Relaxed structures: P63/mmc Nb2AlC(0001) on Fm-3m HfN(100)

6 cells of Nb2AlC(0001) on 5 of HfN(100), with [11-20] along [011]; the film is strained by +3.1% and −0.8% in the plane and −0.9% along its normal. The learned potential PET-MAD placed the film on the substrate, for up to three pairs of terminations. DFT then relaxed up to 6 Å on each side of the interface, with the rest of the substrate held and the rest of the film rigid, and the same atoms of each slab alone.

The interface (12 Al, 12 C, 30 Hf, 30 N and 24 Nb atoms), relaxed in r2SCAN+rVV10:
108
Lattice="3.192 0 0 0 15.9599 0 0 0 40.32" pbc="T T F"
N 0.007 0 7.373
N 0.007 3.192 7.373
N 0.007 6.384 7.373
N 0.007 9.576 7.373
N 0.007 12.768 7.373
Hf 1.601 1.596 7.574
Hf 1.601 4.788 7.574
Hf 1.601 7.98 7.574
Hf 1.601 11.172 7.574
Hf 1.601 14.364 7.574
Hf 0.002 -0.001 9.733
N 1.6 1.595 9.712
Hf 0.002 3.191 9.733
N 1.6 4.787 9.712
Hf 0.002 6.383 9.733
N 1.6 7.979 9.712
Hf 0.002 9.575 9.733
N 1.6 11.171 9.712
Hf 0.002 12.767 9.733
N 1.6 14.363 9.712
N 0 0 11.985
Hf 1.596 1.596 11.985
N 0 3.192 11.985
Hf 1.596 4.788 11.985
N 0 6.384 11.985
Hf 1.596 7.98 11.985
N 0 9.576 11.985
Hf 1.596 11.172 11.985
N 0 12.768 11.985
Hf 1.596 14.364 11.985
N 1.593 1.59 14.217
N 1.597 4.786 14.2
N 1.592 7.984 14.201
N 1.594 11.176 14.217
N 1.594 14.364 14.209
Hf 3.188 -0.001 14.256
Hf 0.001 3.187 14.26
Hf 3.192 6.383 14.256
Hf 3.186 9.58 14.259
Hf 0.001 12.767 14.258
Hf 1.604 1.593 16.491
Hf 1.583 4.792 16.452
N 3.188 6.385 16.546
Hf 1.602 7.977 16.454
Hf 1.578 11.172 16.491
Hf 1.593 14.357 16.498
N 0.001 0 16.57
N 3.191 3.193 16.558
N 3.185 9.573 16.558
N 3.184 12.761 16.577
N 1.636 1.662 18.716
N 1.55 4.818 18.706
N 1.63 7.945 18.708
N 1.547 11.099 18.721
N 1.594 14.362 18.666
Hf 0.03 3.234 18.823
Hf 0.005 6.388 18.794
Hf 3.126 9.542 18.834
Hf 3.066 0.005 18.922
Hf 0.119 12.754 18.936
Nb 0.891 4.957 21.332
Nb 2.301 7.745 21.34
Nb 2.289 2.24 21.444
Nb 0.868 10.475 21.45
Nb 2.374 13.101 21.662
Nb 0.77 15.608 21.665
C 0.75 3.209 22.639
C 2.425 5.898 22.556
C 0.75 8.595 22.589
C 2.437 11.252 22.73
C 2.38 0.568 22.812
C 0.765 13.881 22.902
Nb 0.791 6.764 23.809
Nb 2.379 4.127 23.853
Nb 2.384 9.414 23.871
Nb 0.779 1.495 23.978
Nb 0.806 12.064 24
Nb 2.365 14.77 24.073
Al 2.379 2.317 26.172
Al 0.783 4.977 26.172
Al 2.379 7.637 26.172
Al 0.783 10.297 26.172
Al 2.379 12.957 26.172
Al 0.783 15.617 26.172
Nb 0.788 1.442 28.387
Nb 2.384 4.102 28.387
Nb 0.788 6.762 28.387
Nb 2.384 9.422 28.387
Nb 0.788 12.082 28.387
Nb 2.384 14.742 28.387
C 2.383 0.561 29.621
C 0.787 3.221 29.621
C 2.383 5.881 29.621
C 0.787 8.541 29.621
C 2.383 11.201 29.621
C 0.787 13.861 29.621
Nb 2.383 2.342 30.845
Nb 0.787 5.002 30.845
Nb 2.383 7.662 30.845
Nb 0.787 10.322 30.845
Nb 2.383 12.982 30.845
Nb 0.787 15.642 30.845
Al 0.793 1.478 33.04
Al 2.389 4.138 33.04
Al 0.793 6.798 33.04
Al 2.389 9.458 33.04
Al 0.793 12.118 33.04
Al 2.389 14.778 33.04

The strained slab of P63/mmc Nb2AlC(0001) alone (12 Al, 12 C and 24 Nb atoms), relaxed in r2SCAN+rVV10:
48
Lattice="3.192 0 0 0 15.9599 0 0 0 25.6" pbc="T T F"
Nb 2.372 2.39 7.019
Nb 0.776 5.05 7.019
Nb 2.372 7.71 7.019
Nb 0.776 10.37 7.019
Nb 2.372 13.029 7.019
Nb 0.776 15.69 7.019
C 2.372 0.601 8.177
C 0.776 3.261 8.177
C 2.372 5.921 8.177
C 0.776 8.581 8.177
C 2.372 11.241 8.177
C 0.776 13.901 8.177
Nb 0.776 1.478 9.428
Nb 2.372 4.138 9.428
Nb 0.776 6.798 9.428
Nb 2.372 9.458 9.428
Nb 0.776 12.118 9.428
Nb 2.372 14.778 9.428
Al 2.37 2.336 11.671
Al 0.774 4.995 11.671
Al 2.37 7.655 11.671
Al 0.774 10.315 11.671
Al 2.37 12.976 11.671
Al 0.774 15.635 11.671
Nb 0.779 1.46 13.885
Nb 2.375 4.12 13.885
Nb 0.779 6.78 13.885
Nb 2.375 9.44 13.885
Nb 0.779 12.1 13.885
Nb 2.375 14.76 13.885
C 2.375 0.58 15.12
C 0.779 3.24 15.12
C 2.375 5.9 15.12
C 0.779 8.56 15.12
C 2.375 11.22 15.12
C 0.779 13.88 15.12
Nb 2.375 2.36 16.343
Nb 0.779 5.02 16.343
Nb 2.375 7.68 16.343
Nb 0.779 10.34 16.343
Nb 2.375 13 16.343
Nb 0.779 15.66 16.343
Al 0.784 1.496 18.538
Al 2.38 4.156 18.538
Al 0.784 6.816 18.538
Al 2.38 9.476 18.538
Al 0.784 12.136 18.538
Al 2.38 14.796 18.538

The interface (12 Al, 12 C, 30 Hf, 30 N and 24 Nb atoms), relaxed in r2SCAN+rVV10:
108
Lattice="3.192 0 0 0 15.9599 0 0 0 40.32" pbc="T T F"
N 0.007 0 7.337
N 0.007 3.192 7.337
N 0.007 6.384 7.337
N 0.007 9.576 7.337
N 0.007 12.768 7.337
Hf 1.601 1.596 7.538
Hf 1.601 4.788 7.538
Hf 1.601 7.98 7.538
Hf 1.601 11.172 7.538
Hf 1.601 14.364 7.538
Hf 0.002 -0.001 9.698
N 1.6 1.595 9.676
Hf 0.002 3.191 9.698
N 1.6 4.787 9.676
Hf 0.002 6.383 9.698
N 1.6 7.979 9.676
Hf 0.002 9.575 9.698
N 1.6 11.171 9.676
Hf 0.002 12.767 9.698
N 1.6 14.363 9.676
N 0 0 11.949
Hf 1.596 1.596 11.949
N 0 3.192 11.949
Hf 1.596 4.788 11.949
N 0 6.384 11.949
Hf 1.596 7.98 11.949
N 0 9.576 11.949
Hf 1.596 11.172 11.949
N 0 12.768 11.949
Hf 1.596 14.364 11.949
Hf 3.192 0.007 14.244
N 1.595 1.596 14.185
N 1.595 4.791 14.173
Hf 3.192 6.38 14.198
N 1.595 7.973 14.163
Hf 3.192 9.576 14.22
N 1.595 11.174 14.166
Hf 3.191 12.767 14.213
N 1.595 14.363 14.173
Hf 3.192 3.185 14.255
Hf 1.595 7.953 16.439
Hf 1.595 11.193 16.434
Hf 1.595 1.593 16.459
Hf 1.595 4.795 16.465
N 3.191 6.374 16.521
N 3.191 9.568 16.497
N 3.191 12.777 16.542
Hf 1.595 14.366 16.459
N 3.191 3.195 16.554
N 3.191 15.958 16.573
N 1.595 4.784 18.625
N 1.595 7.999 18.568
N 1.595 11.123 18.629
N 1.595 14.368 18.607
Hf 3.191 9.571 18.714
Hf 3.191 3.224 18.788
Hf 3.191 15.913 18.844
N 1.595 1.583 18.853
Hf 3.191 12.801 18.928
Hf 3.191 6.386 19.031
Al 1.594 1.717 21.296
Al 3.191 4.139 21.542
Al 1.595 6.744 21.536
Al 1.595 12.202 21.466
Al 3.191 14.546 21.495
Al 3.191 9.141 21.556
Nb 3.191 0.616 23.623
Nb 1.595 3.244 23.734
Nb 3.191 11.206 23.692
Nb 1.595 13.894 23.739
Nb 3.191 5.875 23.783
Nb 1.595 8.514 23.78
C 3.191 2.351 24.929
C 1.595 10.344 24.933
C 3.191 12.999 24.932
C 1.595 15.7 24.885
C 1.595 5.005 24.991
C 3.191 7.664 25.003
Nb 3.191 14.815 26.144
Nb 1.595 1.481 26.158
Nb 3.191 4.118 26.203
Nb 1.595 6.789 26.221
Nb 3.191 9.478 26.185
Nb 1.595 12.134 26.169
Al 3.191 0.627 28.401
Al 1.595 3.287 28.401
Al 3.191 5.947 28.401
Al 1.595 8.607 28.401
Al 3.191 11.267 28.401
Al 1.595 13.927 28.401
Nb 1.596 1.497 30.624
Nb 0 4.157 30.624
Nb 1.596 6.817 30.624
Nb 0 9.477 30.624
Nb 1.596 12.137 30.624
Nb 0 14.797 30.624
C 3.19 2.372 31.846
C 1.595 5.032 31.846
C 3.19 7.692 31.846
C 1.595 10.352 31.846
C 3.19 13.012 31.846
C 1.595 15.672 31.846
Nb 3.189 0.589 33.009
Nb 1.593 3.248 33.009
Nb 3.189 5.909 33.009
Nb 1.593 8.569 33.009
Nb 3.189 11.228 33.009
Nb 1.593 13.888 33.009

The strained slab of P63/mmc Nb2AlC(0001) alone (12 Al, 12 C and 24 Nb atoms), relaxed in r2SCAN+rVV10:
48
Lattice="3.192 0 0 0 15.9599 0 0 0 25.6" pbc="T T F"
Al 1.599 1.418 7.061
Al 0.003 4.078 7.061
Al 1.599 6.738 7.061
Al 0.003 9.398 7.061
Al 1.599 12.058 7.061
Al 0.003 14.718 7.061
Nb 0.001 0.543 9.265
Nb 1.597 3.203 9.265
Nb 0.001 5.863 9.265
Nb 1.597 8.523 9.265
Nb 0.001 11.183 9.265
Nb 1.597 13.843 9.265
C 0.001 2.329 10.49
C 1.597 4.989 10.49
C 0.001 7.649 10.49
C 1.597 10.309 10.49
C 0.001 12.969 10.49
C 1.597 15.629 10.49
Nb 1.597 1.452 11.714
Nb 0.001 4.112 11.714
Nb 1.597 6.771 11.714
Nb 0.001 9.431 11.714
Nb 1.597 12.091 11.714
Nb 0.001 14.751 11.714
Al 0.001 0.586 13.932
Al 1.597 3.246 13.932
Al 0.001 5.906 13.932
Al 1.597 8.566 13.932
Al 0.001 11.225 13.932
Al 1.597 13.886 13.932
Nb 1.597 1.456 16.155
Nb 0.002 4.115 16.155
Nb 1.597 6.776 16.155
Nb 0.002 9.435 16.155
Nb 1.597 12.095 16.155
Nb 0.002 14.755 16.155
C 0 2.33 17.377
C 1.596 4.99 17.377
C 0 7.65 17.377
C 1.596 10.31 17.377
C 0 12.97 17.377
C 1.596 15.63 17.377
Nb 3.191 0.547 18.54
Nb 1.595 3.207 18.54
Nb 3.191 5.867 18.54
Nb 1.595 8.527 18.54
Nb 3.191 11.187 18.54
Nb 1.595 13.847 18.54
